Relaxed structures: amorphous Al60Hf28Si12 oxynitride with 30% N

A learned potential made each cell by melting and quenching, and DFT then relaxed it at 0 K.

A cell of the glass, with its volume free (Al24Hf11N18O41Si5), relaxed in r2SCAN+rVV10:
99
Lattice="10.5436 0 0 0 10.5436 0 0 0 10.5436" pbc="T T T"
Si 6.968 1.591 0.138
Al 0.981 8.949 0.119
N 7.002 5.579 0.27
Hf 9.084 6.379 0.393
O 8.074 8.141 0.386
O 2.689 8.536 0.407
N 2.494 3.137 0.499
Al 6.457 7.524 0.681
O 5.12 8.627 0.753
Al 8.655 9.79 0.813
O 10.223 4.475 0.895
O 2.775 0.423 1.235
Si 3.314 4.489 1.174
O 10.153 1.805 1.597
N 10.472 9.456 1.587
O 7.282 1.623 1.737
Hf 8.666 3.08 1.84
Al 6.118 5.205 1.867
O 2.067 5.402 1.907
Hf 3.793 9.226 2.191
Hf 0.992 0.633 2.348
N 4.433 4.493 2.515
Al 0.296 5.225 2.518
O 6.391 6.89 2.454
O 8.04 9.624 2.549
N 9.475 6.567 2.626
O 5.343 10.368 2.723
N 7.139 4.232 3
Hf 9.809 8.532 3.361
Si 6.776 10.189 3.444
N 9.72 3.976 3.451
N 3.956 7.582 3.532
O 2.411 10.014 3.503
O 1.729 2.172 3.642
Hf 3.138 5.809 3.729
Al 8.429 5.334 3.78
Al 5.609 3.72 3.898
O 1.122 5.406 4.137
O 10.532 10.531 4.139
O 4.855 2.164 4.315
O 7.293 0.843 4.41
Hf 5.808 7.24 4.448
O 6.48 8.999 4.535
Al 3.161 2.033 4.663
O 0.842 7.916 4.657
Hf 0.486 3.365 4.801
N 5.061 5.028 5.243
O 9.026 8.97 5.273
Hf 1.632 9.762 5.32
O 2.771 3.609 5.419
N 7.693 6.1 5.426
Al 6.079 1.55 5.478
O 9.744 2.049 5.569
Al 9.438 0.189 5.685
Al 0.888 6.323 5.706
O 2.934 0.806 5.833
N 6.866 3.193 5.83
N 2.725 6.191 5.979
Si 3.616 4.758 6.25
Si 6.618 4.83 6.22
O 0.23 4.629 6.372
Al 8.738 7.662 6.425
Al 8.34 2.41 6.543
O 5.237 7.442 6.536
O 2.946 9.11 6.717
O 0.392 0.084 6.792
O 5.454 0.631 6.836
O 8.128 0.681 6.935
Al 3.536 7.518 6.926
O 10.418 7.151 6.999
Al 3.808 0.075 7.327
N 7.685 8.398 7.704
O 3.86 4.472 7.8
Al 6.427 7.15 7.809
O 8.756 3.372 7.859
N 6.544 5.232 7.933
Al 10.379 4.11 8.037
Hf 6.868 10.152 8.184
Al 0.89 0.853 8.371
O 2.735 1.038 8.465
O 3.19 7.206 8.619
Al 0.162 6.541 8.675
O 4.701 9.711 8.725
O 0.446 2.551 8.903
Al 7.891 4.372 9.047
N 1.232 5.049 8.981
Al 2.956 5.454 8.991
N 9.26 5.522 9.07
O 5.647 7.283 9.397
Al 5.602 5.48 9.581
O 0.67 10.261 9.611
Al 4.112 8.332 9.793
N 7.652 0.183 10.036
O 0.134 7.496 10.132
Hf 3.446 1.518 10.298
O 5.386 1.817 10.299
O 7.749 3.042 10.306
Al 0.92 3.7 10.275
N 4.062 5.297 10.453

A cell of the glass, with its volume free (Al24Hf12N18O43Si5), relaxed in r2SCAN+rVV10:
102
Lattice="10.6238 0 0 0 10.6238 0 0 0 10.6238" pbc="T T T"
N 6.865 7.508 0.114
O 6.681 10.232 0.09
O 2.121 0.34 0.177
Al 10.403 8.475 0.263
O 3.866 8.945 0.332
O 4.697 6.137 0.506
Al 0.65 1.336 0.567
Al 3.562 4.809 0.64
Al 8.204 3.652 0.66
N 8.929 9.302 0.845
N 4.234 1.588 1.172
O 7.183 2.156 1.181
O 1.206 8.65 1.219
Hf 5.364 7.942 1.391
N 1.426 2.632 1.548
Hf 8.106 0.381 1.703
O 9.901 1.224 1.751
Hf 3.497 10.267 1.883
Al 5.628 2.697 2.029
Si 2.988 2.491 2.116
N 3.982 3.882 2.19
N 9.097 3.893 2.275
N 5.46 9.851 2.493
O 6.422 4.338 2.575
Al 10.563 2.873 2.749
Al 1.248 8.502 2.975
Si 7.93 4.519 3.239
Al 4.854 5.185 3.237
O 3.252 6.14 3.336
N 5.553 7.033 3.311
O 2.972 1.32 3.374
O 8.169 6.118 3.432
O 0.587 6.858 3.403
N 2.967 8.968 3.451
O 7.943 0.105 3.716
O 1.107 4.013 3.733
O 5.806 2.004 3.782
Al 1.743 5.606 3.903
O 0.232 9.589 3.923
Al 3.954 7.605 4.133
Al 9.716 6.547 4.294
Hf 5.905 10.604 4.257
Al 7.042 7.334 4.354
O 10.175 2.314 4.492
O 8.792 7.977 4.596
O 7.699 4.008 4.792
O 4.966 4.405 4.864
Al 8.4 9.58 5.001
Al 2.837 1.044 5.072
Al 6.258 3.073 5.159
N 6.672 9.034 5.467
Si 0.402 9.673 5.524
N 9.888 5.266 5.601
Hf 0.653 3.728 5.696
O 1.84 5.519 5.66
O 4.397 0.421 5.817
Al 9.252 1.564 5.779
O 1.611 0.079 5.916
O 6.728 6.397 5.89
O 3.959 7.137 5.904
O 2.39 2.449 6.042
O 7.428 1.751 6.068
O 0.567 8.199 6.201
N 9.553 10.353 6.179
Hf 8.244 5.131 6.644
Hf 4.987 5.399 6.646
O 6.143 3.751 6.927
Al 2.507 6.639 6.861
N 10.48 2.054 7.174
Al 1.683 1.449 7.404
Hf 6.848 8.038 7.377
Si 4.487 0.183 7.483
O 8.646 6.911 7.573
O 3.309 5.188 7.688
Al 7.022 2.446 7.785
O 8.475 3.627 7.934
O 5.415 9.513 7.963
Hf 10.612 7.59 8.104
N 2.961 0.145 8.226
O 5.9 6.378 8.292
Hf 9.562 0.141 8.377
N 5.363 1.398 8.386
O 0.588 4.633 8.443
N 2.018 7.514 8.372
Al 10.061 3.099 8.71
N 7.958 9.279 8.698
O 7.901 1.262 8.785
O 2.109 2.558 8.759
Al 2.404 4.312 8.927
Al 6.588 0.057 8.998
N 0.215 9.322 9.188
Hf 2.354 9.191 9.51
O 10.398 1.487 9.666
Hf 3.716 1.743 9.779
O 3.938 3.756 9.877
Al 6.187 5.952 10.046
O 10.246 6.853 10.131
Al 0.23 5.219 10.184
O 9.707 3.894 10.312
O 7 4.484 10.348
Si 7.698 8.895 10.388
O 1.953 5.137 10.558

A cell of the glass, with its volume free (Al24Hf11N18O41Si5), relaxed in r2SCAN+rVV10:
99
Lattice="10.521 0 0 0 10.521 0 0 0 10.521" pbc="T T T"
N 6.937 4.119 0.04
N 1.62 9.094 0.359
O 2.206 1.755 0.502
O 3.054 6.938 0.532
Si 5.121 0.412 0.586
O 9.151 0.952 0.72
Al 0.03 4.669 0.698
O 6.425 9.987 0.658
O 4.275 4.729 1.142
Al 2.134 0.18 1.205
N 3.864 9.99 1.238
Al 9.079 7.551 1.367
O 5.329 1.822 1.472
N 9.115 5.633 1.462
Al 7.598 4.576 1.639
Al 1.525 7.49 1.594
O 1.15 5.729 1.742
O 10.388 3.37 1.966
Al 9.204 2.021 2.146
O 10.458 8.231 2.239
Al 4.848 6.01 2.285
O 4.984 7.836 2.397
O 7.639 2.932 2.455
O 7.786 7.854 2.473
O 6.529 5.525 2.719
O 1.652 0.288 2.946
Al 3.736 9.045 2.869
Al 6.437 8.758 3.009
N 2.233 8.089 3.228
O 6.387 10.475 3.319
O 9.296 0.92 3.432
Hf 6.077 1.838 3.369
Hf 10.407 5.033 3.356
Al 0.732 9.279 3.456
O 4.1 2.437 3.835
O 3.968 5.62 3.791
Al 7.597 6.569 3.88
Al 2.698 1.184 4.206
O 3.925 10.214 4.206
O 9.386 6.574 4.258
Al 3.161 3.995 4.357
O 1.659 5.157 4.397
O 1.827 2.735 4.61
Al 2.389 6.853 4.571
N 9.443 3.748 4.678
N 6.424 7.821 4.669
Al 9.262 0.356 5.003
O 6.843 2.523 5.145
N 10.393 9.423 5.116
N 7.194 5.267 5.446
Si 7.939 3.739 5.453
Hf 5.169 6.228 5.566
O 3.699 7.653 5.612
Al 9.945 7.682 5.592
O 1.12 7.176 5.821
O 7.726 0.022 5.855
O 2.296 0.536 5.889
O 4.088 4.33 5.934
Hf 0.394 3.145 5.967
Al 7.171 8.856 5.978
Hf 3.916 9.803 6.183
O 10.16 1.314 6.254
N 8.467 7.791 6.701
O 4.815 1.22 6.777
O 8.238 3.109 7.004
Al 7.544 6.249 6.977
Hf 0.737 10.218 7.007
O 5.747 9.257 7.074
Hf 6.873 1.396 7.205
O 0.16 4.803 7.189
Hf 4.107 3.078 7.449
Al 1.684 7.551 7.449
O 2.517 9.144 7.446
N 5.772 6.575 7.465
N 2.005 3.105 7.677
O 2.382 6.084 8.063
N 0.186 8.381 8.113
Si 1.443 4.755 8.175
O 6.057 3.096 8.258
Si 5.672 8.035 8.279
O 8.452 5.898 8.502
Al 8.941 7.736 8.558
N 7.873 0.676 8.863
Hf 8.05 3.991 8.919
N 0.223 0.545 9.008
O 7.085 8.321 9.012
O 3.891 4.168 9.226
O 4.444 8.429 9.199
Hf 1.216 2.384 9.502
Si 9.257 1.297 9.644
N 9.678 2.981 9.607
O 4.839 1.207 9.703
Al 0.228 9.282 9.762
N 1.309 4.577 9.894
Al 7.668 9.683 10.03
N 9.141 8.54 10.305
Hf 5.217 3.202 10.417
Al 3.003 5.255 10.459
Al 3.371 8.605 10.513

A cell of the glass, with its volume free (Al24Hf11N18O41Si5), relaxed in r2SCAN+rVV10:
99
Lattice="10.4455 0 0 0 10.4455 0 0 0 10.4455" pbc="T T T"
Si 7.422 8.822 0.003
Al 7.087 5.83 0.141
N 8.626 10.032 0.11
O 3.836 9.095 0.322
Al 5.227 2.015 0.489
O 2.882 3.96 0.572
O 2.395 6.667 0.656
O 8.726 1.921 0.79
O 8.372 4.845 0.794
O 5.635 5.7 1.135
Hf 2.458 0.228 1.162
Al 4.543 4.292 1.164
O 0.549 0.835 1.534
N 6.548 8.677 1.452
Al 9.284 0.434 1.724
N 0.195 3.858 1.713
O 10.211 6.501 1.711
Al 4.747 8.647 1.726
Hf 1.853 5.241 1.897
O 5.412 2.844 2.025
Al 9.21 5.122 2.37
O 2.562 1.752 2.56
Al 0.663 2.314 2.7
Si 7.578 8.057 2.659
O 1.928 9.125 2.729
O 8.978 9.115 2.661
O 3.814 4.886 2.763
O 4.302 10.054 2.777
Al 5.602 6.18 2.874
N 7.644 6.387 2.968
O 4.535 7.53 3.01
Hf 0.416 7.896 3.113
O 9.48 1.431 3.402
Al 5.913 2.405 3.683
N 1.476 6.256 3.705
O 6.613 0.821 3.777
Al 5.634 9.883 3.993
O 9.319 4.68 4.133
O 6.947 8.679 4.052
Al 3.097 9.321 4.134
Si 2.718 1.976 4.223
N 1.454 3.132 4.29
O 7.276 3.323 4.416
O 5.743 5.297 4.398
Al 4.171 4.476 4.469
N 4.313 2.621 4.713
Al 7.56 5.239 4.663
Al 8.683 2.305 4.77
N 2.462 0.447 4.931
Hf 8.576 9.603 4.864
N 10.042 8.231 4.952
Al 0.267 4.182 5.2
O 4.606 9.295 5.241
Si 1.968 6.403 5.295
O 2.591 7.942 5.476
O 3.275 5.417 5.669
O 8.333 0.926 5.792
O 9.744 2.963 6.134
O 8.06 6.228 6.156
N 0.658 5.709 6.281
Al 9.706 7.037 6.304
O 7.49 9.093 6.533
Al 4.75 2.312 6.618
Al 4.084 8.252 6.585
Hf 2.284 0.257 6.903
Al 7.345 0.33 7.157
N 5.354 3.895 7.161
O 0.352 0.268 7.259
Al 4.258 5.322 7.28
N 5.128 6.954 7.274
N 5.67 0.931 7.404
O 3.113 1.975 7.431
Al 9.963 1.872 7.574
Hf 7.052 7.252 7.775
O 9.484 7.957 7.809
N 3.423 9.343 7.924
Al 1.226 5.56 8.095
O 1.981 7.117 8.088
O 2.793 4.69 8.24
N 8.65 0.777 8.383
Al 6.369 3.795 8.641
N 0.596 2.684 8.917
O 6.857 5.471 8.88
Hf 10.05 9.584 8.925
Hf 4.835 10.377 8.964
O 6.421 8.996 9.106
Hf 2.598 2.922 9.25
O 7.843 2.949 9.242
O 10.413 5.383 9.389
Hf 2.316 8.113 9.698
O 1.488 10.095 9.773
Si 7.982 1.239 9.891
O 5.258 3.554 10.051
N 8.061 7.305 10.122
O 0.329 8.094 10.185
O 6.396 0.935 10.287
N 3.69 1.292 10.259
Hf 9.719 3.54 10.303
Al 9.766 6.718 10.385

A cell of the glass, with its volume free (Al25Hf11N17O42Si4), relaxed in r2SCAN+rVV10:
99
Lattice="10.4576 0 0 0 10.4576 0 0 0 10.4576" pbc="T T T"
N 9.754 1.558 0.002
N 5.627 5.996 0.014
N 4.233 3.296 0.133
O 10.039 6.993 0.125
O 2.259 6.044 0.301
O 2.818 9.383 0.345
Al 7.081 4.674 0.423
Al 0.128 2.96 0.852
Al 10.227 0.109 0.986
Hf 7.135 9.943 1.107
O 1.69 1.973 1.262
Al 9.413 5.845 1.317
N 5.102 9.774 1.27
O 0.144 4.554 1.651
O 7.682 5.812 1.665
Al 4.633 3.347 1.92
O 6.471 3.52 1.873
O 9.035 9.615 1.928
Al 3.426 8.891 2.017
Al 2.468 6.21 2.088
O 1.606 7.89 2.057
Hf 5.985 6.815 2.194
O 3.969 7.212 2.188
O 0.865 10.251 2.367
O 9.605 2.477 2.589
O 3.537 4.576 2.63
O 9.672 6.963 2.743
Al 0.009 8.575 2.729
O 4.157 1.904 2.794
Al 5.07 0.376 2.879
O 6.838 8.448 2.919
N 6.883 0.741 3.276
Hf 2.155 1.097 3.257
Hf 7.791 2.718 3.323
Al 0.156 4.023 3.349
O 1.521 5.592 3.525
N 3.602 9.893 3.579
O 5.781 5.724 3.748
Si 2.621 4.486 4.033
N 1.65 3.091 4.134
N 9.032 4.591 4.082
Al 9.067 6.435 4.306
Hf 7.755 9.564 4.322
O 9.759 8.844 4.359
N 1.457 0.604 5.108
O 7.558 7.038 5.225
Al 3.509 8.971 5.211
O 8.999 0.563 5.308
O 3.318 4.95 5.386
Al 5.849 6.283 5.387
Al 0.042 10.043 5.414
O 7.666 2.836 5.475
O 2.045 8.072 5.483
O 4.849 7.745 5.669
Al 8.949 4.061 5.778
O 9.853 6.583 5.894
Hf 1.466 2.229 6.209
O 6.864 9.733 6.183
O 5.732 4.794 6.489
O 4.219 10.013 6.524
O 10.362 3.426 6.576
O 3.396 2.553 6.658
Hf 7.677 1.161 6.776
Al 4.058 4.26 6.783
Al 8.271 6.828 6.927
Hf 0.91 7.463 6.942
Al 5.54 8.737 7.026
O 0.204 9.399 7.032
O 8.232 5.003 7.164
Al 4.317 1.126 7.304
N 5.905 2.015 7.492
Al 6.847 3.733 7.517
O 6.642 7.282 7.629
O 0.755 5.623 8.012
O 1.285 1.262 8.138
N 8.356 2.687 8.217
O 9.253 7.559 8.21
O 8.734 0.256 8.331
N 3.643 4.864 8.443
Al 0.07 10.454 8.449
O 2.134 7.737 8.516
Hf 9.846 4.162 8.579
O 5.081 8.746 8.844
N 4.033 0.974 9.135
Al 2.01 5.199 9.197
O 6.239 3.928 9.267
Al 6.225 7.46 9.374
Si 8.396 1.512 9.474
Al 5.563 2.058 9.461
N 1.055 3.65 9.677
Si 4.733 4.713 9.706
Si 9.148 8.136 9.74
Hf 2.474 2.189 9.897
N 10.406 9.367 9.953
Al 4.339 9.871 10.004
N 6.955 1.163 10.302
O 8.757 4.617 10.262
Hf 1.51 7.961 10.32
N 7.566 8.338 10.283

A cell of the glass, with its volume free (Al24Hf11N18O41Si5), relaxed in r2SCAN+rVV10:
99
Lattice="10.4715 0 0 0 10.4715 0 0 0 10.4715" pbc="T T T"
Al 8.11 6.003 0.109
O 8.97 4.493 0.449
O 2.426 8.278 0.631
Al 8.11 2.865 0.664
Al 9.637 8.486 0.661
Hf 0.462 3.907 0.849
Al 5.209 4.775 0.792
N 6.38 6.343 0.874
Hf 4.797 7.882 1.045
O 9.777 2.243 1.142
O 2.655 0.502 1.238
O 7.67 0.901 1.156
Al 3.366 2.076 1.158
Al 5.894 0.47 1.305
O 6.651 3.618 1.395
O 8.883 7.059 1.368
O 1.167 6.03 1.46
O 0.022 9.608 1.692
Al 1.897 9.566 1.872
O 2.263 3.213 1.975
N 5.659 9.323 2.059
O 4.907 1.727 2.163
O 4.566 4.473 2.524
Al 7.424 6.937 2.459
Hf 9.546 0.791 2.636
O 4.111 6.995 2.683
Al 5.755 3.127 2.82
O 0.211 4.325 2.945
Si 0.886 5.838 3.06
Al 1.374 3.039 3.448
Si 3.885 5.642 3.446
O 2.166 8.955 3.434
O 0.645 1.484 3.483
O 8.227 1.979 3.482
O 7.71 8.367 3.521
O 2.311 5.455 3.774
O 7.219 5.797 3.754
Al 6.193 9.362 3.824
O 0.008 6.872 3.889
N 6.372 3.339 4.537
O 9.321 10.164 4.584
N 6.351 0.487 4.814
Si 7.306 1.874 4.809
O 9.062 4.474 4.94
Si 7.447 4.683 4.89
O 4.642 5.587 4.897
Hf 9.294 8.143 4.89
Al 3.041 8.96 4.88
N 5.012 8.703 5.093
O 1.606 3.248 5.175
O 2.925 0.122 5.582
O 4.086 2.228 5.578
Al 4.729 0.483 5.73
O 2.802 7.436 5.845
Al 4.592 7.093 5.873
Al 2.358 1.796 6.006
Hf 10.222 3.475 6.082
N 8.352 2.163 6.204
Hf 4.911 3.92 6.282
N 8.017 7.627 6.356
Hf 9.327 0.341 6.527
O 0.586 1.47 6.635
N 6.976 4.718 6.586
O 10.309 8.899 6.665
Al 6.3 8.931 6.779
O 0.471 5.536 6.978
Al 2.114 6.347 7.074
Al 7.222 6.335 7.334
O 5.047 10.199 7.308
N 3.586 5.145 7.437
N 5.58 7.207 7.45
Al 7.601 3.183 7.644
N 7.717 9.903 7.614
O 2.51 2.53 7.7
O 5.682 2.77 7.709
O 9.514 3.782 7.972
Hf 9.092 8.362 8.184
Si 10.127 5.256 8.462
N 2.386 7.262 8.612
O 9.797 0.447 8.709
Hf 1.189 1.265 8.726
Al 4.207 6.898 8.685
N 8.675 6.254 8.763
N 2.545 10.353 8.843
Al 4.387 10.092 8.932
Hf 2.87 4.005 9.03
Al 5.662 2.349 9.432
N 7.546 2.533 9.389
Al 1.886 8.794 9.375
Hf 7.745 0.394 9.477
N 0.963 5.087 9.568
O 4.669 8.442 9.584
O 0.203 8.229 9.711
N 5.588 0.581 9.934
O 1.591 2.631 10.114
O 8.307 9.006 10.108
N 4.343 3.286 10.325
O 3.807 5.89 10.338
Al 1.961 6.556 10.387
